Relaxed surfaces of ScZr2N3 (Immm)

Miller indices refer to the conventional cell with roughly a = 3.2 Å, b = 4.6 Å, c = 9.8 Å. A slab's termination, or an adsorbate's site, needn't be the most stable one. Unless it was free, the lattice is the bulk crystal's, which may come from another functional.

A (010) slab (15 N, 5 Sc and 10 Zr atoms), relaxed in r2SCAN:
30
Lattice="3.218 0 0 0 9.6813 0 0 0 24.1005" pbc="T T F"
N 1.609 1.616 7.501
N 1.609 4.841 7.475
N 1.609 8.066 7.501
Sc 0 0 7.558
Zr 0 3.236 7.61
Zr 0 6.445 7.61
N 0 0 9.749
N 0 3.249 9.748
N 0 6.432 9.748
Zr 1.609 1.586 9.8
Sc 1.609 4.841 9.793
Zr 1.609 8.095 9.8
Sc 0 0 12.05
N 1.609 1.583 12.05
Zr 0 3.246 12.05
N 1.609 4.841 12.05
Zr 0 6.435 12.05
N 1.609 8.098 12.05
Zr 1.609 1.586 14.301
Sc 1.609 4.841 14.308
Zr 1.609 8.095 14.301
N 0 0 14.352
N 0 3.249 14.353
N 0 6.432 14.353
Sc 0 0 16.543
Zr 0 3.236 16.49
Zr 0 6.445 16.49
N 1.609 1.616 16.599
N 1.609 4.841 16.625
N 1.609 8.066 16.599

A (105) slab (42 N, 14 Sc and 28 Zr atoms), relaxed in r2SCAN:
84
Lattice="4.5503 0 0 0 18.7781 0 0 0 26.6136" pbc="T T F"
N 2.275 0.24 7.54
Sc 0 0.276 7.57
N 0 2.299 8.02
N 2.275 11.774 8.041
Zr 2.275 2.289 8.173
Zr 0 11.77 8.176
N 2.275 4.478 8.647
Zr 0 4.46 8.747
N 0 13.804 8.665
Zr 2.275 13.826 8.77
N 0 6.638 9.154
N 2.275 15.995 9.185
Sc 2.275 6.611 9.257
Sc 0 15.941 9.277
Zr 2.275 18.14 9.523
N 0 18.217 9.57
N 2.275 8.756 9.745
Zr 0 8.723 9.773
Zr 2.275 10.937 10.126
N 2.275 1.69 10.242
N 0 11.064 10.221
Zr 0 1.682 10.278
N 0 3.894 10.807
N 2.275 13.264 10.802
Sc 2.275 3.901 10.872
Sc 0 13.246 10.888
Zr 0 6.082 11.409
N 2.275 6.089 11.376
N 0 15.463 11.366
Zr 2.275 15.509 11.44
Zr 0 17.705 11.878
N 2.275 17.705 11.887
N 0 8.313 11.953
Zr 2.275 8.313 11.986
Sc 2.275 1.095 12.439
Sc 0 10.504 12.41
N 0 1.109 12.469
N 2.275 10.489 12.461
Zr 0 3.327 12.984
N 2.275 3.308 12.986
N 0 12.696 13.006
Zr 2.275 12.676 13.024
Zr 2.275 5.539 13.63
N 0 5.558 13.627
N 2.275 14.948 13.607
Zr 0 14.968 13.589
N 2.275 7.756 14.145
Sc 0 7.771 14.174
Sc 2.275 17.14 14.204
N 0 17.155 14.153
Zr 0 0.553 14.628
N 2.275 0.553 14.661
N 0 9.939 14.727
Zr 2.275 9.939 14.736
N 0 2.777 15.237
Zr 2.275 2.784 15.205
Zr 0 12.135 15.174
N 2.275 12.181 15.248
Sc 0 4.965 15.741
Sc 2.275 14.398 15.726
N 2.275 4.972 15.807
N 0 14.38 15.811
Zr 2.275 7.184 16.335
N 0 7.176 16.372
N 2.275 16.58 16.393
Zr 0 16.706 16.488
Zr 2.275 0.143 16.841
N 0 0.109 16.869
N 2.275 9.427 17.044
Zr 0 9.504 17.091
Sc 2.275 11.703 17.337
Sc 0 2.254 17.356
N 0 11.649 17.429
N 2.275 2.227 17.459
Zr 0 13.817 17.843
Zr 2.275 4.405 17.867
N 2.275 13.84 17.949
N 0 4.387 17.966
Zr 0 6.577 18.441
Zr 2.275 15.873 18.438
N 2.275 6.566 18.594
N 0 15.87 18.572
Sc 2.275 8.59 19.043
N 0 8.625 19.074

A (105) slab (21 N, 7 Sc and 14 Zr atoms), relaxed in r2SCAN with the first 14 atoms held:
42
Lattice="4.5503 0 0 -2.2751 9.389 0 0 0 26.079" pbc="T T F"
Zr 0 6.074 11.353
N 2.275 6.074 11.353
N 0 8.307 11.943
Zr 2.275 8.307 11.943
N 0 1.117 12.477
Sc 2.275 1.117 12.477
Zr 0 3.316 13.012
N 2.275 3.316 13.012
N 0 5.549 13.602
Zr 2.275 5.549 13.602
Sc 0 7.749 14.136
N 2.275 7.749 14.136
Zr 0 0.559 14.671
N 2.275 0.559 14.671
Sc 0 0.248 7.583
N 2.275 0.208 7.559
N 0 2.264 8.013
Zr 2.275 2.26 8.183
N 2.275 4.45 8.632
Zr 0 4.409 8.74
Sc 2.275 6.544 9.248
N 0 6.597 9.167
Zr 0 8.743 9.559
N 2.275 8.807 9.591
Zr 0 1.671 10.282
N 2.275 1.67 10.262
N 0 3.885 10.819
Sc 2.275 3.879 10.876
N 0 2.787 15.246
Zr 2.275 2.788 15.223
Sc 0 4.998 15.737
N 2.276 5.009 15.807
N 0 7.181 16.4
Zr 2.275 7.275 16.464
Zr 2.275 0.145 16.842
N 0 0.091 16.89
Sc 0 2.244 17.357
N 2.276 2.206 17.489
Zr 2.275 4.398 17.846
N 0 4.439 17.961
Zr 0 6.463 18.442
N 2.275 6.469 18.567
